Relaxed structures: amorphous As7Sn7Se86

A learned potential made each cell by melting and quenching, and DFT then relaxed it at 0 K.

A cell of the glass, with its volume free (As8Se89Sn7), relaxed in r2SCAN+rVV10:
104
Lattice="14.6843 0 0 0 14.6843 0 0 0 14.6843" pbc="T T T"
Se 8.918 0.767 0.217
Se 7.756 2.871 0.199
Se 6.216 6.455 0.312
Se 2.222 10.089 0.557
Se 4.088 3.227 0.895
As 8.747 9.163 1.006
Se 10.762 4.335 1.12
Se 5.978 2.066 1.605
Se 4.427 13.664 1.592
Se 4.33 6.717 1.71
Se 14.489 4.95 1.859
Se 11.695 14.446 1.886
Se 12.311 5.824 1.968
Se 1.222 13.619 2.103
Se 13.227 10.321 2.632
Se 8.084 12.482 2.617
Se 8.281 7.494 2.672
Sn 1.075 9.873 2.805
Sn 13.509 12.852 2.753
Se 12.758 1.64 2.855
Se 4.236 11.655 2.863
Se 9.389 3.749 3.071
Se 1.189 1.982 3.499
Se 8.135 0.982 3.779
Se 4.999 6.017 3.839
Se 1.525 7.548 3.835
Se 10.017 11.978 3.885
Se 0.224 4.084 4.032
Se 10.091 8.199 3.997
Se 3.449 2.142 4.116
Se 6.759 13.688 4.112
Se 2.273 11.807 4.166
Se 6.853 2.6 4.865
Se 10.813 3.886 4.857
Se 11.902 1.734 5.026
Se 5.065 7.987 5.093
Se 9.336 10.113 5.146
Se 13.88 13.586 5.212
As 2.752 8.181 5.82
Se 12.965 8.24 5.765
Se 2.875 1.169 6.262
Se 12.611 11.97 6.315
Se 14.147 10.137 6.477
Se 2.329 5.905 6.7
As 7.859 2.138 7.021
Se 4.722 10.83 6.965
Se 4.822 0.275 7.132
Se 8.116 13.447 7.234
Se 11.607 7.544 7.552
Se 1.858 12.627 7.603
Se 14.07 4.17 7.72
Se 8.611 4.356 7.681
Se 11.713 3.676 7.969
Se 8.362 9.035 7.983
Sn 7.02 11.258 8.095
Se 14.32 0.47 8.166
Se 5.795 2.115 8.279
Se 3.984 5.511 8.26
Se 6.498 7.662 8.482
Se 3.188 10.991 8.749
Sn 13.489 6.381 8.886
Se 0.695 8.118 8.91
Se 11.263 14.591 8.877
As 14.607 12.899 9.031
Se 8.921 14.254 9.321
Se 11.444 2.125 9.684
Se 7.362 4.703 9.685
As 1.367 1.089 9.8
Se 13.936 9.815 9.767
Se 3.191 6.887 10.185
Se 6.742 11.613 10.616
Se 11.586 11.703 10.655
Se 1.23 4.484 10.942
As 6.69 8.01 10.879
Se 7.666 2.905 11.116
Se 10.353 6.531 11.099
Se 5.183 9.895 11.1
Se 0.968 13.77 11.101
Se 4.964 14.207 11.229
Se 12.676 5.894 11.265
Se 4.24 1.717 11.38
Se 0.172 2.407 11.433
Se 5.019 6.409 11.605
Se 1.964 8.837 12.139
Se 11.244 9.849 12.194
Se 9.702 3.229 12.351
Sn 13.964 9.48 12.397
As 9.87 0.816 12.627
Sn 12.298 12.928 12.778
Se 12.261 0.834 12.871
Se 2.338 4.728 13.034
Se 6.642 14.497 12.97
Se 8.79 11.387 13.142
Se 9.902 6.216 13.358
Sn 2.815 2.198 13.538
Se 14.38 11.755 13.641
Se 6.792 12.395 13.968
Se 3.363 13.482 14.173
Se 14.064 7.726 14.322
As 1.769 7.895 14.313
Se 6.849 8.629 14.319
Se 10.672 8.144 14.547
Se 10.322 12.614 14.502
Se 1.288 14.632 14.506

A cell of the glass, with its volume free (As6Se85Sn7), relaxed in r2SCAN+rVV10:
98
Lattice="14.4432 0 0 0 14.4432 0 0 0 14.4432" pbc="T T T"
Se 2.148 1.012 0.183
As 0.035 4.11 0.298
Se 7.005 7.443 0.341
Se 9.676 11.119 0.269
Se 9.515 4.596 0.408
Se 2.194 6.673 0.356
Se 6.707 0.875 0.51
Se 4.012 9.733 0.701
Se 6 10.933 0.695
Se 1.344 13.611 1.449
Se 4.954 7.686 1.556
Sn 8.618 9.146 1.605
Se 12.49 10.525 1.984
Se 10.747 7.632 2.082
Se 10.346 14.042 2.116
Se 8.096 2.615 2.158
Se 3.425 3.272 2.305
Se 13.173 4.546 2.324
As 10.411 1.945 2.535
Se 9.534 5.723 2.564
Se 3.21 12.984 2.728
Se 0.232 10.103 2.778
Se 0.364 7.769 2.872
Se 5.417 4.267 3.014
Se 13.551 2.512 3.35
Se 2.066 4.626 3.747
Se 6.9 13.879 3.868
Se 7.966 9.747 4.039
Se 6.596 7.033 4.187
Se 3.188 0.097 4.488
Se 3.829 9.687 4.527
Se 9.568 11.464 4.526
Sn 7.656 1.702 4.845
Se 12.984 12.804 4.783
Se 10.246 1.955 4.936
Se 0.902 3.101 4.94
Se 5.778 3.484 5.181
Sn 13.753 7.492 5.213
Se 4.489 7.648 5.289
Se 12.331 5.404 5.633
Se 8.066 12.838 5.631
Se 12.209 9.479 5.67
Se 7.878 6.139 5.892
As 14.028 10.987 6.02
Se 14.084 0.008 6.066
Se 1.837 13.578 6.125
Se 9.584 7.836 6.249
Se 4.565 11.302 6.223
Se 1.422 7.445 6.673
Se 7.074 1.251 7.413
Se 11.08 6.441 7.353
As 7.042 9.609 7.821
Se 9.873 3.51 8.085
Se 4.635 9.912 8.067
Se 3.042 1.7 8.248
Se 9.239 1.26 8.292
Se 13.517 11.809 8.303
Se 5.141 5.324 8.653
Se 0.371 6.772 8.666
Se 4.163 14.183 8.891
Se 7.254 11.725 8.978
Se 9.583 11.925 9.127
Se 2.338 12.672 9.335
Se 12.936 9.895 9.517
Se 7.465 7.991 9.589
Se 4.072 7.088 9.773
Sn 4.082 3.347 9.936
Se 9.768 8.352 9.868
Se 0.437 8.658 10.031
Se 9.455 4.479 10.218
Se 11.532 5.429 10.773
Se 11.211 0.264 10.914
Se 6.013 2.032 10.98
Se 3.224 11.377 11.069
Se 12.934 3.649 11.363
Se 9.952 11.73 11.434
Se 0.251 1.019 11.482
Se 2.241 4.311 11.453
As 13.284 13.481 11.461
Se 5.128 7.357 11.845
As 9.594 9.363 12.06
Se 6.846 3.811 12.274
Se 6.909 12.947 12.339
Se 2.37 0.448 12.361
Se 11.843 8.631 12.593
Se 10.052 1.086 12.731
Se 6.499 10.658 12.842
Sn 3.756 5.565 13.084
Se 2.05 11.813 13.088
Se 9.155 6.229 13.358
Se 0.939 9.749 13.401
Se 5.192 13.932 13.585
Se 12.507 3.249 13.65
Se 0.113 6.273 13.737
Se 12.774 13.108 13.761
Sn 12.984 10.554 13.878
Se 5.389 3.875 14.131
Sn 8.877 13.791 14.417

A cell of the glass, with its volume free (As8Se88Sn7), relaxed in r2SCAN+rVV10:
103
Lattice="14.7331 0 0 0 14.7331 0 0 0 14.7331" pbc="T T T"
Sn 8.609 5.081 0.204
Se 11.676 7.304 0.192
Se 2.053 6.768 0.524
As 4.447 7.229 0.514
Se 13.54 5.979 0.649
Se 9.772 11.807 0.631
Se 7.56 7.239 1.08
Se 5.719 0.451 1.428
Se 1.785 14.006 1.381
Se 4.746 5.01 1.457
Se 13.674 9.924 1.487
Se 14.146 13.857 1.502
Se 5.261 12.951 1.681
Se 8.06 0.485 1.898
Se 11.056 13.213 2.033
Se 8.326 10.777 2.166
Se 9.72 4.056 2.324
Se 3.151 10.244 2.303
Se 13.051 4.805 2.638
Se 1.562 2.727 2.694
Se 9.643 8.992 3.064
Sn 0.847 9.367 3.094
Sn 12.452 11.397 3.217
Se 2.296 0.495 3.265
Se 7.712 3.48 3.354
Se 1.247 6.848 3.478
Se 4.125 8.631 3.827
As 12.75 6.77 4.024
Se 4.367 12.807 4.003
Se 6.386 9.117 4.136
Se 7.31 5.641 4.343
Se 14.348 12.4 4.647
Se 2.248 3.495 4.773
Se 5.087 5.282 4.847
Se 10.867 10.08 4.774
Se 11.743 1.661 4.889
Se 5.175 0.006 4.954
Se 10.934 5.79 5.28
Se 10.939 14.196 5.291
Se 0.283 10.265 5.422
Se 14.7 6.678 5.504
Se 7.982 12.353 5.615
Se 0.298 3.499 6.119
Se 6.871 10.314 6.137
Se 6.705 13.958 6.654
Se 14.711 1.234 6.768
Se 5.091 4.039 6.861
Se 8.762 3.336 7.006
Se 2.516 13.328 7
Se 12.095 13.613 7.223
Sn 11.147 2.438 7.281
Se 3.601 8.406 7.368
Sn 11.673 6.184 7.706
Se 8.84 8.372 7.855
As 5.901 5.858 8.21
Se 13.279 8.158 8.158
Se 0.823 12.371 8.206
Se 10.217 10.241 8.317
Se 12.839 4.012 8.388
Se 4.017 10.426 8.513
Se 3.582 0.024 8.601
Se 11.012 0.315 8.766
Sn 1.459 1.5 8.84
Se 1.953 4.006 8.907
Se 3.884 6.853 9.104
Se 9.655 6.601 9.212
Se 8.897 11.922 9.249
Sn 8.129 3.049 9.453
Se 2.044 10.791 9.65
Se 7.636 0.596 9.878
Se 6.183 4.548 10.201
Se 12.696 8.447 10.422
Se 10.06 3.888 10.933
Se 0.356 0.977 11.114
Se 5.613 1.057 11.076
Se 2.864 3.736 11.091
Se 13.854 6.711 11.509
Se 4.683 12.177 11.473
Se 9.098 11.846 11.583
As 2.507 13.336 11.591
Se 1.346 7.386 11.777
Se 6.381 9.548 11.774
Se 10.99 1.99 11.948
As 0.659 3.311 11.899
Se 8.21 7.965 11.974
Se 14.42 10.983 12.005
Se 11.05 13.068 12.116
As 5.662 14.018 12.699
Se 4.952 6.444 13.014
Se 3.483 0.181 13.213
Se 12.422 11.424 13.152
Se 10.459 6.03 13.345
Se 1.357 12.061 13.31
Se 7.094 3.402 13.719
Se 1.462 8.538 13.816
As 4.829 4.213 13.909
Se 6.813 10.329 13.986
Se 13.591 0.169 14.221
Se 10.393 2.262 14.191
Se 1.242 2.928 14.187
As 8.643 8.748 14.184
Se 9.179 0.199 14.615
Se 13.708 2.459 14.671

A cell of the glass, with its volume free (As6Se84Sn7), relaxed in r2SCAN+rVV10:
97
Lattice="14.4167 0 0 0 14.4167 0 0 0 14.4167" pbc="T T T"
Sn 7.728 4.082 0.309
Se 7.731 9.177 0.331
Se 10.35 11.697 0.401
Se 0.424 3.473 0.629
Sn 4.431 7.317 0.621
As 11.65 3.933 0.927
Se 12.288 10.482 0.914
Sn 11.144 8.196 1.171
Se 3.355 1.377 1.433
Se 13.142 6.556 1.544
Se 6.844 7.331 1.529
Se 2.52 11.284 1.52
Sn 3.803 3.899 1.586
Se 13.422 13.414 1.843
Se 9.642 4.856 1.92
Se 6.137 4.344 2.418
Se 11.447 14.317 2.453
Se 0.016 2.008 2.566
Se 8.318 1.211 2.784
Se 3.16 8.143 2.761
Se 6.545 14.043 2.754
Se 2.078 12.82 3.295
Se 4.613 0.808 3.357
Se 12.312 2.173 3.365
Se 9.817 8.148 3.387
Se 2.388 4.938 3.475
Se 12.827 5.783 3.8
Se 8.562 11.718 3.805
Se 14.283 12.402 3.839
Se 6.813 10.093 4.33
Se 10.357 10.262 4.254
Se 4.936 11.427 4.282
Se 4.703 7.742 4.524
Se 0.201 6.938 4.815
Se 2.28 3.092 4.906
As 7.726 1.788 5.055
Se 8.614 4.013 5.123
Se 4.315 3.239 6.143
Se 2.146 10.057 6.106
Se 9.366 0.402 6.203
Se 3.181 7.936 6.3
Se 4.855 12.682 6.273
Se 12.881 10.789 6.607
Se 12.808 1.977 6.94
Se 2.318 0.607 6.967
Se 13.907 7.371 7.017
Se 12.585 4.273 7.084
Se 10.268 7.165 7.088
Se 7.544 4.038 7.234
Sn 10.646 9.716 7.254
Se 1.274 12.967 7.412
Se 8.642 11.234 7.679
As 3.227 11.497 7.713
Se 0.226 5.275 7.882
Se 3.95 4.587 8.006
Se 8.218 7.257 8.214
Sn 9.626 1.455 8.516
Se 1.387 2.098 8.582
Se 9.37 4.001 8.713
Se 6.661 13.648 8.861
Se 12.129 1.029 9.017
As 13.31 11.24 8.997
Se 5.478 9.672 9.155
Se 0.809 9.838 9.5
Se 3.217 3.018 9.684
Se 11.489 9.817 9.771
Se 4.536 13.751 9.806
Sn 7.897 10.257 9.939
Se 12.895 7.247 10.053
Se 8.075 0.498 10.325
Se 5.039 7.645 10.281
Se 8.785 7.892 10.408
Se 0.222 5.693 10.708
Se 6.29 4.077 11.31
Se 0.362 14.038 11.282
Se 4.588 12.065 11.499
Se 3.167 8.078 11.593
Se 0.179 10.265 11.695
Se 11.074 13.796 11.835
Se 8.142 11.667 12.074
As 12.984 8.37 12.15
Se 1.586 1.299 12.381
As 10.534 11.471 12.396
Se 5.288 2.401 12.605
Se 9.788 3.396 12.689
Se 14.297 2.893 12.852
Se 13.151 13.541 12.941
Se 6.723 5.717 12.956
Se 0.029 6.67 13.005
Se 11.601 4.945 13.065
Se 4.176 13.383 13.417
Se 3.965 9.281 13.452
Se 9.44 8.017 13.647
Se 7.159 1.676 13.824
Se 3.128 5.354 14.022
Se 2.048 12.605 14.066
Se 10.66 1.885 14.318

A cell of the glass, with its volume free (As8Se88Sn7), relaxed in r2SCAN+rVV10:
103
Lattice="14.6506 0 0 0 14.6506 0 0 0 14.6506" pbc="T T T"
Se 2.173 3.056 0.004
Se 11.825 3.149 0.501
Se 8.55 8.647 0.519
Se 14.489 0.817 0.645
Se 10.024 4.604 0.686
Se 12.871 13.742 0.743
Se 14.563 10.247 0.788
Se 7.44 12.541 0.823
Se 4.957 7.784 0.912
Se 1.402 6.326 1.168
As 1.49 13.753 1.239
Se 10.449 9.684 1.422
Sn 13.901 7.86 1.466
Sn 4.313 10.231 1.52
Se 13.555 4.131 1.811
Se 3.355 0.312 2.117
Se 6.408 4.725 2.217
Se 9.723 0.023 2.498
Se 11.49 7.924 2.558
Se 6.026 11.847 2.575
Se 4.267 5.127 3.014
Se 12.876 13.253 3.039
Se 2.159 2.095 3.228
Se 0.552 12.993 3.373
Se 7.037 8.107 3.627
Se 11.161 1.453 3.7
Se 9.993 3.477 3.78
As 7.94 5.83 3.759
Se 3.021 10.303 3.771
Se 2.228 8.104 3.984
Se 14.584 8.452 3.995
Se 6.72 1.368 4.172
Se 8.229 14.226 4.294
Se 3.74 3.306 4.43
Se 11.047 10.638 5.142
Se 12.308 5.655 5.249
Se 8.806 10.988 5.473
Se 10.431 7.004 5.673
Se 3.186 13.16 5.723
Se 0.138 0.768 5.845
Se 6.854 5.22 5.793
Se 7.624 8.927 5.773
As 5.03 11.607 5.832
Sn 8.011 2.907 5.857
Se 14.01 12.003 6.389
Se 14.163 2.902 6.581
Se 13.684 7.009 6.602
As 4.571 0.216 6.827
Se 10.437 2.687 6.84
Se 6.452 13.347 6.915
As 12.993 14.158 6.895
Se 4.702 8.113 6.994
Se 2.592 7.151 7.158
Se 12.254 10.704 7.231
Se 4.222 10.325 7.725
As 10.234 6.282 7.98
Se 6.784 2.053 8.189
Se 0.684 3.438 8.564
Se 5.409 3.853 8.743
Se 12.588 6.549 8.662
Se 3.349 14.001 8.74
Se 9.629 14.409 8.948
Se 9.977 8.437 9.044
Se 10.262 2.047 9.057
Se 7.585 8.956 9.117
Se 13.796 14.449 9.138
Se 6.915 5.553 9.314
Se 7.549 11.23 9.424
Se 2.549 6.448 9.459
Se 0.499 10.195 9.573
Se 13.745 3.92 10.211
Sn 11.696 13.487 10.187
Se 3.314 8.435 10.502
Se 11.426 10.958 10.478
Se 4.336 0.172 10.771
Se 1.821 11.628 10.836
Se 10.575 4.996 11.179
Se 14.42 8.695 11.288
Se 7.643 1.987 11.449
Sn 8.044 4.53 11.397
Se 5.088 7.676 11.789
Se 8.029 11.158 11.798
Se 13.763 2.291 11.947
Se 2.465 0.585 12.068
Se 11.402 1.851 12.083
Se 0.168 12.67 12.167
Se 2.154 2.944 12.277
Se 7.844 13.401 12.409
Se 11.43 14.207 12.636
Se 11.279 10.963 12.834
Se 9.09 8.085 12.935
Sn 13.794 10.466 13.034
Se 5.234 11.027 12.972
Se 5.057 4.312 13.519
Sn 10.765 6.212 13.452
Se 7.066 5.494 13.581
Se 13.156 6.999 13.601
Se 3.618 7.394 13.702
Se 7.672 1.785 13.804
As 5.842 13.207 13.783
Se 3.101 11.156 14.132
Se 5.455 2.141 14.46
As 0.225 4.69 14.534

A cell of the glass, with its volume free (As6Se84Sn7), relaxed in r2SCAN+rVV10:
97
Lattice="14.3928 0 0 0 14.3928 0 0 0 14.3928" pbc="T T T"
Sn 9.072 9.425 0.119
Sn 2.293 1.088 0.445
Se 8.112 7.017 0.417
As 0.909 9.734 0.52
Se 11.923 11.271 0.599
Se 14.377 2.382 0.659
Se 8.626 3.125 0.894
Sn 8.524 0.445 0.953
Se 11.327 5.204 0.996
Se 6.243 3.528 1.068
Se 0.416 7.441 1.241
Se 7.627 11.264 1.262
Se 13.148 0.513 1.407
Se 11.096 9.302 1.678
Se 3.47 12.096 1.68
Se 4.463 8.43 1.763
Se 4.103 14.326 1.909
Se 3.511 3.332 1.965
Se 9.63 6.501 2.102
Se 9.25 12.684 2.292
Se 14.292 10.619 2.528
Se 7.043 1.508 3.126
Se 0.079 14.284 3.303
Se 0.246 4.187 3.388
Se 6.413 5.82 3.496
Se 11.07 2.117 3.729
Se 5.172 9.323 3.787
Se 1.732 9.83 3.929
Se 3.922 2.592 4.125
Se 2.608 6.605 4.098
Sn 13.591 2.058 4.312
Se 6.974 7.847 4.455
Se 6.321 12.343 4.589
Sn 4.417 5.035 4.943
Se 7.233 0.135 4.959
Se 13.465 6.819 5.073
Se 2.491 13.212 5.107
As 0.95 5.385 5.357
Se 8.142 11.145 5.53
Se 9.829 5.151 5.579
Se 10.427 8.686 5.685
Se 1.461 11.118 5.817
Se 10.498 2.897 5.889
As 12.478 10.01 5.868
Se 6.823 3.148 6.332
Se 4.224 13.797 6.56
Se 14.036 1.657 6.787
Se 13.897 8.339 6.85
Se 7.878 5.098 6.978
Se 9.895 14.274 7.198
Se 4.46 5.196 7.528
Se 3.001 1.202 7.568
Se 4.242 8.87 7.567
Se 12.94 13.068 7.591
Se 13.401 3.748 7.687
Se 7.49 10.716 7.726
Se 2.947 6.948 7.924
Se 9.825 8.105 7.877
Sn 7.972 1.448 7.962
Se 11.898 11.016 7.964
Se 11.057 6.078 8.301
As 11.244 1.098 8.842
Se 1.077 4.204 8.798
Se 0.659 12.778 8.761
Se 9.622 2.933 9.216
Se 6.187 0.125 9.305
Se 4.572 1.809 9.303
Se 8.689 12.215 9.41
Se 5.238 9.087 9.666
Se 0.241 9.396 10.078
Se 12.238 6.417 10.313
Se 0.709 1.207 10.437
Se 14.301 11.678 10.667
Se 10.794 14.192 10.834
Se 4.899 4.946 10.937
Se 3.698 10.371 10.862
Se 0.747 3.612 10.998
Se 7.923 11.306 11.393
Se 6.816 3.704 11.494
Se 2.007 8.882 11.545
As 10.732 5.226 11.789
Se 11.879 3.106 12.017
Se 9.512 9.581 11.959
Se 14.166 0.088 12.234
As 9.955 1.627 12.172
Se 4.742 6.721 12.469
Se 3.307 2.273 12.782
Sn 5.759 2.172 13.296
Se 11.875 6.487 13.533
Se 13.393 10.241 13.473
Se 6.832 14.274 13.48
Se 1.409 13.363 13.558
Se 1.209 6.067 13.92
Se 4.039 11.401 13.896
Se 10.723 0.262 13.989
Se 3.572 5.877 14.318
Se 5.513 9.555 14.35
